Relaxed point defects in ScGa3N4 (Cm)

Each is one defect in a periodic cell, named by the atoms that it adds and removes. Nearby atoms may have rearranged, and its site needn't be the most stable one. Unless it was free, the lattice is the bulk crystal's, which may come from another functional.

N in place of one Ga atom (Ga26N37Sc9, charge +2), loosely relaxed in r2SCAN:
72
Lattice="0 -9.7905 0 9.2368 0 4.9791 -8.6456 -4.8952 4.9909" pbc="T T T"
N 0.018 -8.064 1.225
N 0.086 -4.9 1.219
N 0.017 -1.735 1.227
Ga 1.793 -8.158 2.056
Ga 1.819 -4.895 2.085
Ga 1.792 -1.635 2.057
Ga -1.394 -8.142 2.487
Ga -1.383 -4.898 2.471
Ga -1.397 -1.657 2.486
N 4.883 -8.643 3.376
N 4.883 -1.187 3.368
N -1.208 -9.796 3.518
N 4.716 -4.89 3.502
N -1.292 -6.512 3.596
N -1.293 -3.284 3.597
N -4.546 -9.791 3.984
N 1.454 -8.155 3.997
N -4.505 -6.526 3.992
N 7.324 -6.538 3.965
N 1.406 -4.895 3.997
N -4.501 -3.267 3.996
N 7.33 -3.257 3.964
N 1.458 -1.637 3.999
Ga -5.519 -4.898 4.45
Ga -5.499 -11.435 4.493
Ga 0.484 -9.792 4.506
Ga -5.5 -8.148 4.494
Ga 0.452 -6.534 4.492
Ga 6.399 -4.895 4.517
Ga 0.451 -3.256 4.492
Ga 6.632 -8.223 4.603
Ga 6.632 -1.575 4.601
Sc -2.694 -9.795 4.925
Sc 3.333 -8.219 4.889
Sc 3.337 -1.582 4.893
Sc 3.235 -4.898 4.981
Sc -2.732 -13.103 5.08
Sc -2.734 -6.489 5.074
Sc -8.328 -4.9 5.152
N 3.348 -9.795 6.149
N 3.414 -6.595 6.105
N 3.411 -3.205 6.111
N -2.581 -11.427 6.164
N -2.578 -8.164 6.159
N -6.25 -4.897 6.23
N -5.813 -11.436 6.504
N 0.138 -9.791 6.493
N 6.087 -8.175 6.481
N -5.813 -8.145 6.503
N 0.128 -6.541 6.471
N 6.101 -4.897 6.48
N 0.122 -3.251 6.47
N 6.082 -1.622 6.477
N -2.778 -4.904 6.601
Ga -0.848 -11.413 7.05
Ga 5.081 -9.792 7.047
Ga -0.845 -8.168 7.048
Ga 5.117 -6.531 7.044
Ga 5.116 -3.265 7.047
Ga -0.603 -4.897 7.212
Ga -4.05 -11.377 7.332
Ga -4.047 -8.185 7.334
Ga 1.91 -9.794 7.426
Ga 1.944 -6.565 7.372
Ga 1.94 -3.234 7.373
N -3.497 -4.909 7.713
N 2.057 -4.899 8.348
N 2.051 -11.433 8.493
N 2.051 -8.156 8.492
N -1.045 -4.899 9.068
Sc 0.552 -11.402 9.942
Sc 0.556 -8.187 9.943

N in place of one Ga atom (Ga26N37Sc9, charge +4), loosely relaxed in r2SCAN:
72
Lattice="0 -9.7905 0 9.2368 0 4.9791 -8.6456 -4.8952 4.9909" pbc="T T T"
N 0.11 -1.603 1.149
N 0.111 -8.194 1.151
N 0.127 -4.898 1.214
Ga 1.84 -8.132 2.022
Ga 1.839 -1.66 2.017
Ga 1.856 -4.897 2.071
Ga -1.32 -8.174 2.443
Ga -1.338 -4.9 2.439
Ga -1.318 -1.623 2.445
Ga 4.303 -9.795 2.676
N -1.216 -9.794 3.507
N 4.737 -8.158 3.528
N -1.217 -6.539 3.524
N 4.758 -4.898 3.503
N -1.219 -3.261 3.528
N 4.73 -1.644 3.528
N 1.452 -8.184 3.914
N 1.448 -1.607 3.91
N -4.484 -9.786 3.985
N -4.458 -6.512 4.038
N 1.446 -4.895 3.996
N -4.464 -3.271 4.037
Ga -5.457 -11.406 4.512
Ga 0.481 -9.79 4.453
Ga -5.457 -8.168 4.507
Ga 0.5 -6.548 4.458
Ga -5.467 -4.894 4.488
Ga 6.43 -4.895 4.508
Ga 0.499 -3.247 4.458
Ga 6.245 -7.833 4.635
Ga 6.241 -1.957 4.637
Sc -8.607 -11.412 4.984
Sc 3.2 -11.448 5.026
Sc -2.665 -9.797 4.968
Sc -8.612 -8.173 4.983
Sc 3.206 -8.138 5.025
Sc -2.63 -6.546 4.985
Sc 3.288 -4.898 4.986
Sc -2.642 -3.255 4.982
N -2.564 -11.459 6.185
N 3.406 -9.794 6.171
N -2.567 -8.136 6.184
N 3.451 -6.517 6.206
N 3.456 -3.279 6.205
N 0.356 -12.738 6.379
N 0.334 -6.823 6.383
N -5.797 -11.417 6.48
N 0.21 -9.789 6.459
N -5.802 -8.165 6.474
N 6.143 -8.161 6.498
N -5.801 -4.897 6.46
N -2.279 -4.902 6.489
N 6.149 -4.896 6.482
N 6.147 -1.627 6.5
Ga -0.846 -11.405 7.054
Ga 5.122 -9.791 7.051
Ga -0.848 -8.176 7.056
Ga 5.147 -6.492 7.099
Ga 5.149 -3.298 7.1
Ga -4.068 -11.397 7.398
Ga -4.072 -8.194 7.394
Ga 1.964 -6.552 7.427
Ga 1.976 -3.233 7.433
Ga 1.97 -9.788 7.455
N -1.598 -4.907 7.465
N 2.105 -11.413 8.52
N 2.101 -8.161 8.517
N 2.069 -4.894 8.49
N -1.211 -4.901 8.564
N -1.231 -11.406 8.969
N -1.234 -8.171 8.97
Sc 0.601 -4.896 9.917

N in place of one Ga atom (Ga26N37Sc9, charge -2), loosely relaxed in r2SCAN:
72
Lattice="0 -9.7905 0 9.2368 0 4.9791 -8.6456 -4.8952 4.9909" pbc="T T T"
Sc 0.23 -9.754 0.157
N 0.096 -4.886 1.243
N 0.036 -1.719 1.227
N 0.013 -8.03 1.255
Ga 1.831 -1.611 2.031
Ga 1.805 -8.118 2.07
Ga 1.845 -4.886 2.081
Ga -1.407 -8.119 2.505
Ga 4.609 -6.54 2.493
Ga -1.378 -4.893 2.503
Ga -1.396 -1.661 2.468
N 4.955 -1.517 3.297
N -1.201 -9.804 3.516
N 4.737 -4.85 3.525
N -1.297 -6.493 3.61
N -1.27 -3.263 3.591
N 4.741 -7.959 3.693
N -4.536 -9.798 3.98
N 1.4 -8.127 3.987
N -4.546 -6.515 3.989
N 1.422 -4.887 4.004
N -4.495 -3.268 4
N 1.495 -1.628 3.979
N 7.543 -9.725 4.097
Ga -5.483 -11.437 4.517
Ga 0.498 -9.791 4.486
Ga -5.484 -8.156 4.501
Ga 6.428 -8.142 4.512
Ga 0.419 -6.512 4.524
Ga -5.534 -4.886 4.478
Ga 6.423 -4.88 4.506
Ga 0.465 -3.24 4.497
Ga 6.567 -1.562 4.482
Sc 3.435 -1.574 4.802
Sc -2.687 -9.851 4.948
Sc 3.267 -8.14 4.962
Sc 3.274 -4.896 4.977
Sc -2.719 -3.389 5.147
Sc -2.797 -6.521 5.152
N 3.396 -9.834 6.141
N 3.411 -3.193 6.101
N -6.352 -14.642 6.199
N -2.581 -11.443 6.199
N -2.525 -8.271 6.178
N 3.379 -6.508 6.201
N -5.803 -11.402 6.495
N 0.187 -9.813 6.473
N 6.102 -8.151 6.525
N -5.795 -8.149 6.494
N 0.154 -6.55 6.51
N -2.659 -4.877 6.543
N 6.111 -4.886 6.49
N 0.138 -3.255 6.471
N 6.1 -1.625 6.452
Ga 5.112 -9.783 7.033
N -3.657 -5.769 6.968
Ga 5.114 -3.251 7.045
Ga -0.846 -11.417 7.059
Ga -0.812 -8.195 7.056
Ga 5.11 -6.525 7.06
Ga -0.779 -4.899 7.167
Ga 1.954 -9.82 7.406
Ga -4.001 -8.179 7.402
Ga 1.917 -6.532 7.427
Ga 1.933 -3.24 7.363
N 2.038 -4.867 8.394
N 2.073 -11.439 8.497
N 2.071 -8.181 8.491
N -1.232 -11.377 8.972
N -1.221 -8.167 8.974
Sc 0.578 -11.391 9.96
Sc 0.596 -8.181 9.962

N in place of one Ga atom (Ga26N37Sc9, charge -4), loosely relaxed in r2SCAN:
72
Lattice="0 -9.7905 0 9.2368 0 4.9791 -8.6456 -4.8952 4.9909" pbc="T T T"
Sc 0.257 -0.003 0.146
N 0.028 -8.063 1.232
N 0.106 -4.897 1.235
N 0.033 -1.733 1.235
N 2.277 -9.788 1.25
Ga 1.812 -8.146 2.073
Ga 1.846 -4.894 2.089
Ga 1.817 -1.639 2.074
Ga -1.395 -8.137 2.477
Ga -1.37 -4.898 2.496
Ga -1.394 -1.655 2.477
N -1.228 -9.791 3.531
N -1.259 -6.53 3.543
N 4.735 -4.897 3.489
N -1.259 -3.265 3.543
N 4.761 -7.973 3.694
N 4.757 -1.824 3.7
N -4.599 -12.994 3.91
N -4.601 -6.583 3.909
N -4.524 -9.789 4.022
N 1.399 -8.142 3.988
N 1.411 -4.893 4.009
N 1.399 -1.643 3.989
N 7.508 -9.791 4.101
Ga -5.501 -11.414 4.514
Ga 0.466 -9.788 4.495
Ga -5.501 -8.165 4.514
Ga 6.438 -8.183 4.501
Ga 0.415 -6.52 4.543
Ga 6.407 -4.895 4.477
Ga 0.415 -3.267 4.543
Ga 6.434 -1.605 4.502
Ga -5.318 -4.893 4.64
Sc 3.281 -8.175 4.945
Sc 3.276 -1.622 4.95
Sc -2.8 -13.098 5.045
Sc -2.685 -9.792 5.008
Sc -2.802 -6.482 5.047
Sc 9.215 -6.508 4.977
Sc 3.282 -4.898 4.952
Sc 9.213 -3.286 4.977
N -2.069 -4.894 5.999
N -3.578 -4.896 6.087
N -2.555 -11.406 6.21
N 3.394 -9.793 6.217
N -2.555 -8.177 6.21
N 3.384 -6.525 6.157
N 3.385 -3.275 6.16
N 0.237 -13.017 6.53
N -5.807 -11.421 6.503
N 6.114 -11.407 6.511
N 0.163 -9.79 6.482
N -5.805 -8.158 6.503
N 6.113 -8.171 6.51
N 0.237 -6.563 6.529
N 6.114 -4.895 6.475
Ga 5.106 -6.544 7.023
Ga 5.107 -3.246 7.024
Ga -0.826 -11.436 7.063
Ga 5.119 -9.79 7.069
Ga -0.827 -8.144 7.062
Ga -0.675 -4.896 7.207
Ga 1.92 -9.792 7.43
Ga -4.02 -11.466 7.471
Ga -4.02 -8.119 7.472
Ga 1.984 -6.527 7.455
Ga 1.984 -3.27 7.457
N 2.049 -11.405 8.519
N 2.049 -8.181 8.521
N 2.085 -4.9 8.458
N -1.23 -11.4 8.977
N -1.234 -8.178 8.977

N in place of one Ga atom (Ga26N37Sc9, charge +3, atomic moments summing to 0.7 μB), loosely relaxed in r2SCAN:
72
Lattice="0 -9.7905 0 9.2368 0 4.9791 -8.6456 -4.8952 4.9909" pbc="T T T"
N 0.056 -8.113 1.209
N 0.098 -4.9 1.215
N 0.055 -1.686 1.211
Ga 1.784 -8.106 2.087
Ga 1.827 -4.894 2.091
Ga 1.784 -1.682 2.087
Ga -1.38 -8.152 2.484
Ga -1.377 -4.898 2.466
Ga -1.382 -1.648 2.484
N 4.859 -8.643 3.365
N 4.86 -1.19 3.357
N -1.2 -9.796 3.514
N 4.725 -4.889 3.503
N -1.277 -6.52 3.579
N -1.279 -3.277 3.581
N -4.539 -9.79 3.99
N 1.46 -8.154 4.007
N -4.511 -6.521 4.003
N 7.331 -6.541 3.968
N 1.414 -4.894 3.999
N -4.507 -3.269 4.006
N 7.338 -3.255 3.967
N 1.462 -1.635 4.008
Ga -5.52 -4.895 4.403
Ga -5.498 -11.428 4.491
Ga 0.483 -9.791 4.514
Ga -5.498 -8.154 4.492
Ga 0.456 -6.528 4.495
Ga 6.404 -4.895 4.521
Ga 0.456 -3.262 4.496
Ga 6.598 -8.205 4.596
Ga 6.599 -1.595 4.598
Sc -2.684 -9.796 4.927
Sc 3.335 -8.215 4.911
Sc 3.338 -1.589 4.915
Sc -8.492 -4.9 5.049
Sc 3.244 -4.899 4.984
Sc -2.719 -13.098 5.069
Sc -2.72 -6.496 5.062
N 3.414 -6.588 6.125
N 3.411 -3.214 6.129
N -2.573 -11.431 6.162
N 3.354 -9.797 6.16
N -2.571 -8.16 6.157
N -6.191 -4.894 6.281
N -5.806 -11.434 6.504
N 0.142 -9.792 6.493
N 6.096 -8.174 6.483
N -5.807 -8.145 6.503
N 0.127 -6.538 6.472
N 6.106 -4.898 6.484
N 0.123 -3.255 6.471
N 6.092 -1.624 6.483
N -2.797 -4.906 6.589
Ga -0.84 -8.171 7.049
Ga 5.125 -6.528 7.048
Ga -0.842 -11.411 7.05
Ga 5.087 -9.792 7.054
Ga 5.124 -3.269 7.051
Ga -0.631 -4.898 7.177
Ga -4.039 -11.371 7.33
Ga -4.037 -8.189 7.332
Ga 1.909 -9.794 7.43
Ga 1.939 -6.571 7.377
Ga 1.936 -3.227 7.377
N -3.509 -4.911 7.708
N 2.035 -4.899 8.383
N 2.049 -11.432 8.499
N 2.049 -8.157 8.498
N -1.107 -4.899 9.038
Sc 0.56 -11.403 9.944
Sc 0.564 -8.185 9.945

N in place of one Ga atom (Ga26N37Sc9, charge +1, atomic moments summing to 0.7 μB), loosely relaxed in r2SCAN:
72
Lattice="0 -9.7905 0 9.2368 0 4.9791 -8.6456 -4.8952 4.9909" pbc="T T T"
N 0.021 -8.07 1.231
N 0.09 -4.901 1.216
N 0.02 -1.731 1.231
Ga 1.795 -8.164 2.055
Ga 1.83 -4.897 2.078
Ga 1.795 -1.632 2.055
Ga -1.4 -8.143 2.486
Ga -1.379 -4.898 2.471
Ga -1.402 -1.656 2.483
N 4.897 -8.597 3.399
N 4.902 -1.21 3.396
N -1.218 -9.796 3.528
N 4.718 -4.897 3.492
N -1.288 -6.51 3.597
N -1.287 -3.286 3.596
N -4.546 -9.79 3.987
N 1.452 -8.157 3.997
N -4.502 -6.527 3.992
N 7.333 -6.535 3.969
N 1.413 -4.895 3.992
N -4.5 -3.264 3.994
N 7.337 -3.26 3.969
N 1.456 -1.635 3.997
Ga -5.497 -11.436 4.497
Ga 0.479 -9.792 4.506
Ga -5.498 -8.146 4.496
Ga 0.455 -6.535 4.498
Ga -5.513 -4.896 4.457
Ga 6.4 -4.896 4.509
Ga 0.455 -3.257 4.498
Ga 6.585 -8.234 4.565
Ga 6.586 -1.564 4.565
Sc -2.701 -9.795 4.946
Sc 3.341 -8.22 4.88
Sc 3.345 -1.58 4.881
Sc 3.247 -4.899 4.974
Sc -2.73 -13.115 5.084
Sc -2.733 -6.475 5.084
Sc -8.349 -4.9 5.136
N 3.416 -6.593 6.104
N 3.413 -3.206 6.107
N -2.581 -11.435 6.169
N 3.352 -9.796 6.15
N -2.58 -8.156 6.168
N -6.243 -4.898 6.234
N -5.814 -11.439 6.501
N 6.087 -11.412 6.48
N 0.139 -9.791 6.492
N 6.091 -8.174 6.482
N -5.814 -8.146 6.5
N 0.135 -6.536 6.473
N 6.103 -4.897 6.48
N 0.132 -3.256 6.473
N -2.717 -4.898 6.584
Ga 5.087 -9.792 7.048
Ga 5.12 -6.535 7.044
Ga 5.118 -3.261 7.045
Ga -0.844 -11.42 7.053
Ga -0.842 -8.162 7.052
Ga -0.698 -4.897 7.185
Ga -4.048 -11.445 7.36
Ga 1.912 -9.794 7.426
Ga -4.048 -8.139 7.36
Ga 1.937 -6.555 7.37
Ga 1.935 -3.243 7.372
N -3.529 -4.901 7.684
N 2.074 -4.899 8.356
N 2.052 -11.435 8.494
N 2.051 -8.153 8.492
N -1.036 -4.898 9.075
Sc 0.55 -11.408 9.944
Sc 0.552 -8.183 9.944

N in place of one Ga atom (Ga26N37Sc9, charge -1, atomic moments summing to 0.7 μB), loosely relaxed in r2SCAN:
72
Lattice="0 -9.7905 0 9.2368 0 4.9791 -8.6456 -4.8952 4.9909" pbc="T T T"
Sc 0.246 -9.755 0.173
N 0.085 -4.881 1.24
N 0.031 -1.724 1.233
N 0.028 -8.034 1.261
Ga 1.821 -1.621 2.038
Ga 1.816 -8.121 2.077
Ga 1.833 -4.887 2.081
Ga -1.403 -8.124 2.494
Ga 4.596 -6.543 2.496
Ga -1.386 -4.885 2.491
Ga -1.401 -1.659 2.474
N 4.992 -1.516 3.269
N -1.204 -9.802 3.515
N 4.732 -4.845 3.525
N -1.297 -6.489 3.605
N -1.292 -3.264 3.612
N 4.749 -7.994 3.662
N -4.538 -9.794 3.979
N 1.402 -8.125 3.993
N -4.555 -6.514 3.984
N 1.413 -4.883 4.003
N -4.493 -3.266 4.005
N 1.49 -1.629 3.987
N 7.554 -9.712 4.129
Ga -5.488 -11.431 4.52
Ga 0.493 -9.785 4.489
Ga -5.497 -8.158 4.494
Ga 6.426 -8.128 4.519
Ga 0.426 -6.511 4.524
Ga -5.541 -4.884 4.473
Ga 6.42 -4.872 4.507
Ga 0.46 -3.24 4.504
Ga 6.592 -1.547 4.514
Sc 3.422 -1.571 4.81
Sc -2.69 -9.864 4.941
Sc 3.275 -8.138 4.953
Sc 9.223 -6.497 4.972
Sc 3.263 -4.889 4.977
Sc -2.794 -6.551 5.076
Sc -2.731 -3.381 5.145
N 3.389 -9.835 6.134
N 3.407 -3.179 6.099
N -6.299 -14.654 6.227
N -2.589 -11.459 6.198
N -2.541 -8.257 6.153
N 3.378 -6.505 6.192
N -5.808 -11.399 6.498
N 0.172 -9.804 6.474
N -5.803 -8.151 6.488
N 6.099 -8.146 6.525
N 0.146 -6.534 6.51
N -2.586 -4.974 6.545
N 6.104 -4.879 6.488
N 0.129 -3.255 6.478
N 6.094 -1.621 6.455
Ga 5.105 -9.778 7.035
Ga -0.823 -8.183 7.048
Ga 5.107 -6.52 7.049
N -3.583 -5.793 6.999
Ga 5.111 -3.247 7.046
Ga -0.85 -11.411 7.064
Ga -0.716 -4.891 7.229
Ga 1.943 -9.817 7.402
Ga -4.023 -8.212 7.372
Ga 1.92 -6.532 7.422
Ga 1.932 -3.228 7.365
N 2.032 -4.862 8.394
N 2.071 -11.434 8.496
N 2.061 -8.177 8.485
N -1.237 -11.369 8.976
N -1.244 -8.147 8.965
Sc 0.582 -8.179 9.953

N in place of one Ga atom (Ga26N37Sc9, charge -3, atomic moments summing to 0.7 μB), loosely relaxed in r2SCAN:
72
Lattice="0 -9.7905 0 9.2368 0 4.9791 -8.6456 -4.8952 4.9909" pbc="T T T"
Sc 0.233 -9.793 0.161
N 0.026 -8.061 1.242
N 0.1 -4.897 1.245
N 0.028 -1.735 1.243
Ga 1.818 -8.149 2.066
Ga 1.847 -4.894 2.089
Ga 1.82 -1.638 2.067
Ga -1.399 -8.137 2.482
Ga 4.617 -6.558 2.491
Ga -1.376 -4.897 2.497
Ga 4.617 -3.236 2.491
Ga -1.398 -1.656 2.482
N -1.226 -9.791 3.535
N 4.735 -4.898 3.506
N 4.771 -8.012 3.647
N -1.271 -6.522 3.572
N -1.271 -3.272 3.572
N 4.768 -1.785 3.652
N -4.577 -13.026 3.94
N -4.578 -6.553 3.939
N -4.526 -9.789 4.015
N 1.411 -8.145 3.985
N 1.413 -4.892 4.009
N 1.41 -1.639 3.984
N 7.512 -9.79 4.086
Ga -5.498 -11.42 4.517
Ga 0.472 -9.788 4.495
Ga -5.498 -8.159 4.518
Ga 6.44 -8.18 4.493
Ga 0.433 -6.527 4.529
Ga -5.458 -4.894 4.534
Ga 6.413 -4.893 4.487
Ga 0.433 -3.26 4.53
Ga 6.437 -1.607 4.494
Sc 3.3 -8.178 4.931
Sc 3.296 -1.618 4.934
Sc -2.688 -9.792 4.998
Sc 9.218 -6.506 4.981
Sc 3.28 -4.898 4.964
Sc 9.216 -3.288 4.981
Sc -2.778 -13.044 5.067
Sc -2.78 -6.541 5.066
N -3.543 -4.899 6.09
N -2.162 -4.897 6.117
N -2.555 -11.39 6.219
N 3.396 -9.793 6.205
N -2.554 -8.195 6.219
N 3.392 -6.533 6.16
N -6.355 -4.893 6.222
N 3.393 -3.265 6.161
N 0.218 -13.02 6.516
N -5.805 -11.419 6.501
N 6.113 -11.41 6.509
N 0.172 -9.79 6.484
N -5.804 -8.16 6.502
N 6.113 -8.168 6.508
N 0.219 -6.56 6.515
N 6.115 -4.894 6.482
Ga 5.113 -6.542 7.031
Ga 5.114 -3.247 7.032
Ga -0.822 -11.423 7.07
Ga 5.119 -9.789 7.062
Ga -0.821 -8.157 7.07
Ga -0.625 -4.895 7.215
Ga 1.932 -9.792 7.427
Ga 1.971 -6.546 7.432
Ga 1.972 -3.25 7.432
N 2.042 -4.898 8.428
N 2.056 -11.41 8.518
N 2.055 -8.175 8.519
N -1.229 -11.399 8.98
N -1.23 -8.176 8.979

Sc in place of one N atom (Ga27N35Sc10, charge +2), loosely relaxed in r2SCAN:
72
Lattice="0 -9.7905 0 9.2368 0 4.9791 -8.6456 -4.8952 4.9909" pbc="T T T"
Sc 0.003 -6.559 0.011
Sc 0.007 -3.24 0.013
N 0.109 -4.903 1.186
N 0.129 -8.247 1.261
N 0.124 -1.558 1.259
Ga 2.048 -7.999 2.003
Ga 2.045 -1.796 1.995
Ga 1.841 -4.897 2.055
Ga -1.562 -8.071 2.322
Ga -1.567 -1.714 2.328
Ga -1.389 -4.896 2.416
Sc 0.45 -9.797 2.816
N 4.701 -8.145 3.447
N 4.698 -1.645 3.448
N -1.253 -6.545 3.481
N 4.767 -4.896 3.53
N -1.254 -3.253 3.48
N 1.459 -8.149 3.919
N 1.453 -1.636 3.913
N -4.434 -9.788 3.964
N -4.506 -6.507 3.987
N 1.392 -4.893 3.957
N -4.506 -3.279 3.985
N 7.374 -6.565 4.062
N 7.374 -3.218 4.067
Ga -5.406 -11.415 4.48
Ga -5.407 -8.164 4.478
Ga 6.367 -8.168 4.452
Ga 0.454 -6.542 4.467
Ga -5.502 -4.893 4.474
Ga 6.433 -4.892 4.532
Ga 0.452 -3.243 4.466
Ga 6.363 -1.617 4.453
Sc -2.508 -9.79 4.86
Sc 3.237 -4.898 4.939
Sc -2.683 -13.042 4.981
Sc 3.269 -8.165 4.965
Sc -2.682 -6.54 4.985
Sc 3.261 -1.63 4.963
Ga 0.327 -9.763 5.19
N -2.52 -11.355 6.152
N 3.31 -9.795 6.204
N -2.523 -8.226 6.156
N 3.345 -6.522 6.155
N -2.572 -4.895 6.163
N 3.344 -3.274 6.153
N -5.719 -11.335 6.446
N -5.722 -8.25 6.442
N 5.981 -8.136 6.401
N 5.979 -1.655 6.398
N 0.143 -6.546 6.469
N -5.838 -4.895 6.482
N 6.091 -4.895 6.486
N 0.144 -3.241 6.468
N 0.192 -9.788 7.016
Ga 5.071 -9.792 7.019
Ga 5.056 -6.489 7.036
Ga -0.842 -4.892 7.021
Ga 5.056 -3.3 7.033
Ga -0.863 -11.462 7.162
Ga -0.868 -8.115 7.167
Ga -3.975 -11.37 7.414
Ga -3.978 -8.212 7.416
Ga 1.913 -6.539 7.416
Ga -4.038 -4.897 7.402
Ga 1.914 -3.255 7.416
Ga 2.02 -9.794 7.629
N 2.052 -4.896 8.468
N 2.111 -11.479 8.582
N 2.109 -8.107 8.58
N -1.296 -4.892 8.942
Sc 0.553 -4.902 9.846

Sc in place of one N atom (Ga27N35Sc10, charge +4), loosely relaxed in r2SCAN:
72
Lattice="0 -9.7905 0 9.2368 0 4.9791 -8.6456 -4.8952 4.9909" pbc="T T T"
Sc -0.036 -6.578 0.073
Sc -0.03 -3.208 0.075
N 0.081 -4.895 1.196
N 0.083 -8.284 1.355
N 0.078 -1.502 1.357
N 2.795 -9.786 1.513
Ga 2.055 -8.033 2.046
Ga 2.054 -1.75 2.044
Ga 1.806 -4.893 2.074
Ga -1.649 -8.04 2.364
Ga -1.406 -4.893 2.431
Ga -1.651 -1.751 2.359
Sc 0.352 -9.785 2.83
N 4.724 -8.133 3.42
N 4.724 -1.653 3.421
N -1.271 -6.538 3.498
N 4.745 -4.892 3.542
N -1.27 -3.25 3.497
N -4.549 -13.063 4.004
N 1.448 -11.348 4.019
N -4.52 -9.785 3.962
N 1.447 -8.225 4.022
N -4.548 -6.507 4.003
N 7.396 -6.537 4.021
N 1.361 -4.892 3.971
N 7.401 -3.243 4.022
Ga 6.396 -8.149 4.418
Ga 6.396 -1.633 4.417
Ga -5.467 -11.429 4.505
Ga -5.466 -8.143 4.504
Ga 0.423 -6.538 4.509
Ga -5.537 -4.89 4.484
Ga 6.427 -4.889 4.524
Ga 0.423 -3.245 4.507
Sc -2.606 -9.788 4.867
Sc 3.207 -4.895 4.945
Sc -2.718 -13.044 4.991
Sc 3.411 -8.085 4.991
Sc -2.718 -6.532 4.994
Sc 3.411 -1.706 4.991
Ga 1.285 -9.788 5.243
N -2.551 -11.344 6.132
N -2.553 -8.234 6.134
N 3.126 -9.791 6.168
N 3.318 -6.493 6.189
N -2.582 -4.892 6.163
N 3.316 -3.297 6.19
N 5.907 -8.139 6.381
N 5.904 -1.645 6.379
N 0.12 -13.032 6.471
N -5.765 -11.345 6.48
N -5.768 -8.228 6.479
N 0.12 -6.541 6.473
N 6.084 -4.892 6.49
N 0.157 -9.787 6.718
Ga 5.009 -9.788 7.031
Ga -0.857 -4.89 7.017
Ga -0.863 -11.432 7.094
Ga -0.862 -8.142 7.093
Ga 5.027 -6.455 7.064
Ga 5.026 -3.33 7.064
Ga -3.985 -11.353 7.408
Ga -3.987 -8.223 7.408
Ga 1.867 -6.529 7.43
Ga -4.03 -4.894 7.4
Ga 1.865 -3.262 7.43
Ga 1.899 -9.791 7.75
N 2.014 -4.895 8.493
N 2.037 -11.484 8.609
N 2.039 -8.099 8.607
N -1.302 -4.89 8.941
Sc 0.521 -4.894 9.863

Sc in place of one N atom (Ga27N35Sc10, charge +6), loosely relaxed in r2SCAN:
72
Lattice="0 -9.7905 0 9.2368 0 4.9791 -8.6456 -4.8952 4.9909" pbc="T T T"
Sc 0.001 -6.513 0.01
Sc 0.002 -3.282 0.01
N 0.154 -8.21 1.218
N 0.173 -4.898 1.215
N 0.147 -1.59 1.221
Ga 1.875 -4.893 2.083
Ga 1.631 -7.79 2.27
Ga 1.625 -2.001 2.272
Ga -1.303 -4.896 2.436
Ga -1.321 -11.374 2.508
Ga -1.318 -8.215 2.502
Ga 5.18 -9.793 2.993
N -1.191 -6.533 3.478
N 4.739 -4.895 3.519
N -1.192 -3.263 3.484
N -1.199 -9.791 3.588
N 4.719 -8.08 3.65
N 4.721 -1.716 3.654
N 7.167 -9.791 3.885
N -4.552 -9.79 4.009
N 7.416 -6.502 4.008
N -4.522 -6.405 3.999
N 1.446 -4.893 4.005
N -4.528 -3.384 4.008
N 7.419 -3.285 4.007
N 1.439 -11.444 4.099
N 1.442 -8.132 4.099
Ga -5.518 -11.432 4.486
Ga -5.521 -8.15 4.484
Ga 0.442 -6.488 4.531
Ga 6.427 -4.892 4.494
Ga 0.441 -3.3 4.535
Ga 0.464 -9.788 4.575
Ga 6.45 -8.039 4.587
Ga 6.45 -1.752 4.592
Sc 3.282 -4.9 4.935
Sc -2.587 -12.994 4.983
Sc -2.721 -9.793 5.009
Sc 9.096 -9.794 4.96
Sc -2.583 -6.59 4.983
Sc 3.27 -11.484 5.116
Sc 3.273 -8.107 5.118
Sc -5.007 -4.901 5.325
N -2.973 -4.898 6.135
N -2.603 -11.426 6.213
N 3.399 -9.798 6.21
N -2.604 -8.16 6.212
N 3.412 -6.399 6.386
N 3.414 -3.404 6.39
N 0.022 -13.05 6.464
N -5.778 -11.455 6.491
N 6.18 -11.37 6.526
N 0.152 -9.79 6.522
N 6.179 -8.215 6.52
N -5.778 -8.118 6.489
N 0.018 -6.529 6.459
N 6.154 -4.894 6.49
Ga 5.337 -6.608 7.045
Ga -0.856 -4.895 7.03
Ga -0.887 -11.367 7.078
Ga 5.118 -9.794 7.088
Ga -0.887 -8.214 7.078
Ga 5.331 -3.185 7.051
Ga 1.903 -9.794 7.445
Ga 1.713 -12.971 7.462
Ga -4.032 -11.425 7.464
Ga -4.032 -8.156 7.464
Ga 1.709 -6.619 7.457
Ga 3.645 -4.906 7.766
N 2.035 -11.416 8.51
N 2.034 -8.172 8.507
N 1.905 -4.901 8.509
